Relaxed surfaces of TlSeO2F (P21/m)

Miller indices refer to the conventional cell with roughly a = 4.6 Å, b = 6.4 Å, c = 7.8 Å, beta = 106.8°. A slab's termination, or an adsorbate's site, needn't be the most stable one. Unless it was free, the lattice is the bulk crystal's, which may come from another functional.

A (001) slab (4 F, 8 O, 4 Se and 4 Tl atoms), relaxed in r2SCAN+rVV10:
20
Lattice="4.5718 0 0 0 6.1704 0 0 0 26.9554" pbc="T T F"
F 0.432 4.628 7.539
Se 2.281 4.628 7.776
O 2.376 3.311 8.761
O 2.376 5.944 8.761
Tl 0.051 1.543 8.882
Tl 2.326 4.628 11.288
O 4.555 0.228 11.421
O 4.555 2.857 11.421
Se 0.049 1.543 12.41
F 1.904 1.543 12.696
F 3.12 4.628 14.26
Se 0.403 4.628 14.546
O 0.469 3.313 15.535
O 0.469 5.942 15.535
Tl 2.698 1.543 15.668
Tl 0.401 4.628 18.073
O 2.648 0.226 18.195
O 2.648 2.859 18.195
Se 2.743 1.543 19.18
F 0.02 1.543 19.416

A (012) slab (8 F, 16 O, 8 Se and 8 Tl atoms), relaxed in r2SCAN+rVV10:
40
Lattice="4.5718 0 0 -2.512 14.1616 0 0 0 27.0289" pbc="T T F"
Tl 0.068 0.088 7.637
F 0.417 3.19 7.62
Se 2.27 3.171 7.853
O 2.385 1.541 8.145
O 2.154 11.864 9.17
O 2.349 3.911 9.309
O 4.505 0.108 10.182
Tl 0.067 5.711 10.16
F 0.463 8.9 10.354
Se 2.314 8.867 10.507
Se 2.087 12.65 10.59
O 2.433 7.258 10.883
F -0.667 12.675 11.039
Tl 2.313 1.686 11.072
O -0.031 3.22 11.839
O 2.424 9.676 11.942
O 0.023 5.651 12.847
Se 0.07 4.052 13.251
Tl 0.108 10.815 13.28
F 3.096 0.017 13.542
F 1.928 3.923 13.487
Tl 2.404 7.286 13.748
Se -2.129 14.049 13.778
O -2.082 12.45 14.182
O 0.088 8.426 15.087
O 0.483 0.72 15.19
Tl 2.711 2.254 15.957
F 3.179 5.426 15.989
O 0.079 10.843 16.146
Se 0.425 5.451 16.439
Se 0.198 9.234 16.522
F 2.049 9.202 16.675
O 0.519 3.832 16.847
Tl -2.127 12.39 16.869
O 2.675 0.028 17.72
O 0.358 6.237 17.859
O 2.639 2.399 18.884
Se 2.754 0.768 19.176
F 0.035 0.75 19.409
Tl 0.384 3.852 19.391

A (001) slab (6 F, 12 O, 6 Se and 6 Tl atoms), relaxed in r2SCAN+rVV10 with the first 12 atoms held:
30
Lattice="4.5718 0 0 0 6.1704 0 0 0 33.9018" pbc="T T F"
F 1.968 1.543 12.809
F 3.056 4.628 14.146
Se 0.372 4.628 14.495
O 0.411 3.29 15.492
O 0.411 5.966 15.492
Tl 2.657 1.543 15.783
Tl 0.307 4.628 18.119
O 2.554 0.205 18.409
O 2.554 2.88 18.409
Se 2.592 1.543 19.407
F 4.48 1.543 19.755
F 0.996 4.628 21.093
F 0.456 4.628 7.527
Se 2.306 4.628 7.757
O 2.402 3.308 8.738
O 2.402 5.948 8.738
Tl 0.093 1.543 8.942
Tl 2.372 4.628 11.275
O 0.059 0.227 11.502
O 0.059 2.858 11.502
Se 0.111 1.543 12.492
Se 2.853 4.628 21.41
O 2.905 3.312 22.4
O 2.905 5.943 22.4
Tl 0.592 1.543 22.627
Tl 2.871 4.628 24.96
O 0.562 0.223 25.163
O 0.562 2.863 25.163
Se 0.658 1.543 26.145
F 2.508 1.543 26.374
